Relaxed surfaces of GaNi2Zn2Cu (P4/mmm)

Miller indices refer to the conventional cell with roughly a = 2.9 Å, c = 8.7 Å. A slab's termination, or an adsorbate's site, needn't be the most stable one. Unless it was free, the lattice is the bulk crystal's, which may come from another functional.

A (103) slab (6 Cu, 6 Ga, 12 Ni and 12 Zn atoms), relaxed in r2SCAN:
36
Lattice="2.8506 0 0 0 12.3078 0 0 0 24.4948" pbc="T T F"
Zn 1.425 2.874 6.96
Ga 1.425 11.208 6.956
Zn 1.425 7.167 7.079
Ni 0 0.852 7.233
Cu 0 5.019 7.209
Ni 0 9.227 7.271
Cu 0 3.071 9.122
Ni 0 11.241 9.138
Zn 1.425 0.985 9.188
Zn 1.425 5.173 9.233
Ni 0 7.233 9.213
Ga 1.425 9.259 9.188
Cu 0 1.155 11.233
Zn 1.425 3.243 11.241
Ga 1.425 7.308 11.22
Ni 0 9.3 11.18
Zn 1.425 11.368 11.188
Ni 0 5.307 11.27
Ni 0 7.424 13.225
Zn 1.425 1.363 13.307
Ni 0 3.431 13.315
Ga 1.425 5.423 13.275
Zn 1.425 9.488 13.253
Cu 0 11.576 13.261
Ga 1.425 3.472 15.307
Ni 0 5.499 15.282
Zn 1.425 7.558 15.261
Zn 1.425 11.746 15.307
Ni 0 1.491 15.357
Cu 0 9.661 15.373
Ni 0 3.504 17.224
Cu 0 7.713 17.286
Ni 0 11.88 17.262
Zn 1.425 5.565 17.416
Ga 1.425 1.524 17.539
Zn 1.425 9.858 17.534

A (110) slab (6 Cu, 6 Ga, 12 Ni and 12 Zn atoms), relaxed in r2SCAN:
36
Lattice="4.0314 0 0 0 8.8515 0 0 0 24.2185" pbc="T T F"
Ga 2.016 0 6.855
Zn 2.016 2.853 7.046
Zn 2.016 5.999 7.046
Ni 0 1.345 7.19
Cu 0 4.426 7.15
Ni 0 7.507 7.19
Ga 0 0 9.119
Ni 2.016 1.381 9.111
Zn 0 2.883 9.084
Cu 2.016 4.426 9.068
Zn 0 5.969 9.084
Ni 2.016 7.47 9.111
Ga 2.016 0 11.117
Ni 0 1.416 11.101
Zn 2.016 2.912 11.107
Cu 0 4.426 11.068
Zn 2.016 5.939 11.107
Ni 0 7.435 11.101
Ga 0 0 13.101
Ni 2.016 1.416 13.118
Zn 0 2.912 13.112
Zn 0 5.939 13.112
Ni 2.016 7.435 13.118
Cu 2.016 4.426 13.15
Ga 2.016 0 15.1
Ni 0 1.381 15.107
Zn 2.016 2.883 15.134
Zn 2.016 5.969 15.134
Ni 0 7.47 15.107
Cu 0 4.426 15.15
Ni 2.016 1.345 17.028
Ni 2.016 7.507 17.028
Cu 2.016 4.426 17.068
Zn 0 2.853 17.173
Zn 0 5.999 17.173
Ga 0 0 17.364

A (001) slab (2 Cu, 2 Ga, 4 Ni and 4 Zn atoms), relaxed in r2SCAN with the first 6 atoms held:
12
Lattice="2.8506 0 0 0 2.8506 0 0 0 30.3166" pbc="T T F"
Ga 1.425 1.425 11.496
Ni 0 0 12.896
Zn 1.425 1.425 14.395
Cu 0 0 15.921
Zn 1.425 1.425 17.448
Ni 0 0 18.947
Cu 0 0 7.129
Zn 1.425 1.425 8.566
Ni 0 0 10.11
Ga 1.425 1.425 20.332
Ni 0 0 21.786
Zn 1.425 1.425 23.18

A (102) slab (10 Cu, 10 Ga, 20 Ni and 20 Zn atoms), relaxed in r2SCAN:
60
Lattice="2.8506 0 0 0 21.0573 0 0 0 26.1226" pbc="T T F"
Cu 0 3.535 7.318
Zn 1.425 1.461 7.459
Zn 1.425 11.882 7.532
Ga 1.425 8.049 8
Ni 0 9.977 7.995
Ni 0 20.626 8.104
Ga 1.425 18.684 8.165
Ni 0 6.186 8.61
Ni 0 16.828 8.827
Zn 1.425 14.806 8.928
Zn 1.425 4.24 9.139
Cu 0 12.775 9.404
Cu 0 2.159 9.584
Zn 1.425 10.609 9.886
Zn 1.425 0.11 9.993
Ni 0 8.529 10.133
Ni 0 19.125 10.302
Ga 1.425 6.583 10.546
Ga 1.425 17.183 10.713
Ni 0 4.632 11.145
Ni 0 15.196 11.082
Zn 1.425 13.185 11.446
Zn 1.425 2.646 11.613
Cu 0 11.145 11.855
Cu 0 0.606 11.992
Zn 1.425 9.064 12.127
Zn 1.425 19.608 12.281
Ni 0 7.046 12.492
Ni 0 17.591 12.669
Ga 1.425 5.126 13.061
Ga 1.425 15.655 13.061
Ni 0 13.718 13.454
Ni 0 3.206 13.63
Zn 1.425 11.701 13.841
Zn 1.425 1.188 13.995
Cu 0 9.646 14.13
Cu 0 20.165 14.267
Zn 1.425 7.606 14.509
Zn 1.425 18.125 14.676
Ni 0 5.62 14.977
Ni 0 16.113 15.041
Ga 1.425 14.126 15.41
Ga 1.425 3.669 15.576
Ni 0 12.184 15.821
Ni 0 1.723 15.99
Zn 1.425 10.142 16.129
Zn 1.425 20.7 16.236
Cu 0 8.093 16.539
Cu 0 18.535 16.718
Zn 1.425 6.012 16.983
Zn 1.425 16.503 17.195
Ni 0 14.481 17.296
Ni 0 4.066 17.513
Ni 0 10.684 18.018
Ga 1.425 12.626 17.957
Ni 0 0.275 18.127
Ga 1.425 2.203 18.123
Zn 1.425 19.427 18.591
Zn 1.425 8.791 18.663
Cu 0 6.717 18.805

A (111) slab (12 Cu, 12 Ga, 24 Ni and 24 Zn atoms), relaxed in r2SCAN:
72
Lattice="8.0628 0 0 2.0157 9.0781 0 0 0 25.9323" pbc="T T F"
Cu 8.098 4.505 7.374
Zn 2.084 5.896 7.546
Zn 6.052 5.908 7.57
Ni 8.099 7.285 7.935
Ga 2.045 8.681 7.875
Ga 6.086 8.687 7.861
Ni 4.068 7.365 8.025
Zn 8.094 2.239 8.428
Ni 2.066 0.847 8.48
Ni 6.064 0.817 8.467
Zn 4.065 2.34 8.585
Cu 1.975 3.698 8.901
Cu 6.152 3.692 8.886
Zn 4.064 5.227 9.197
Zn 8.084 5.399 9.532
Ni 2.09 6.857 9.78
Ni 6.027 6.873 9.82
Ga 8.093 8.204 10.106
Ga 4.047 8.259 10.17
Ni 4.065 0.49 10.343
Ni 8.077 0.533 10.353
Zn 2.06 1.923 10.682
Zn 6.043 1.925 10.67
Cu 8.085 3.297 10.874
Cu 4.044 3.419 10.914
Zn 6.081 4.823 11.222
Zn 2.011 4.845 11.252
Ni 4.058 6.291 11.608
Ni 8.058 6.399 11.722
Ga 2.04 7.757 11.985
Ga 6.039 7.797 12.045
Ni 2.015 0.108 12.433
Ni 6.058 0.074 12.384
Zn 4.043 1.528 12.646
Zn 8.056 1.531 12.688
Cu 2.016 2.967 12.969
Cu 6.047 2.978 12.963
Zn 8.069 4.414 13.244
Zn 4.019 4.417 13.286
Ni 6.048 5.837 13.5
Ni 2.004 5.871 13.548
Ga 4.04 7.227 13.887
Ga 8.039 7.266 13.947
Ni 2.02 8.625 14.21
Ni 6.021 8.732 14.325
Zn 1.982 1.122 14.711
Zn 6.052 1.1 14.68
Cu 4.019 2.526 15.018
Cu 8.04 2.648 15.058
Zn 2.019 4.02 15.262
Zn 6.003 4.022 15.25
Ni 8.049 5.413 15.579
Ni 3.998 5.455 15.589
Ga 1.986 6.819 15.826
Ga 6.031 6.765 15.762
Ni 4.051 8.15 16.113
Ni 7.988 8.166 16.153
Zn 8.042 0.546 16.401
Zn 3.999 0.718 16.735
Cu 6.088 2.247 17.031
Cu 1.91 2.254 17.046
Zn 3.998 3.605 17.347
Zn 8.032 3.707 17.505
Ni 1.999 5.128 17.465
Ni 5.997 5.099 17.452
Ni 6.011 7.658 17.907
Ni 1.979 7.738 17.997
Ga 3.993 6.336 18.072
Ga 8.033 6.342 18.057
Zn 2.011 0.037 18.363
Zn 5.979 0.049 18.386
Cu 8.027 1.441 18.558
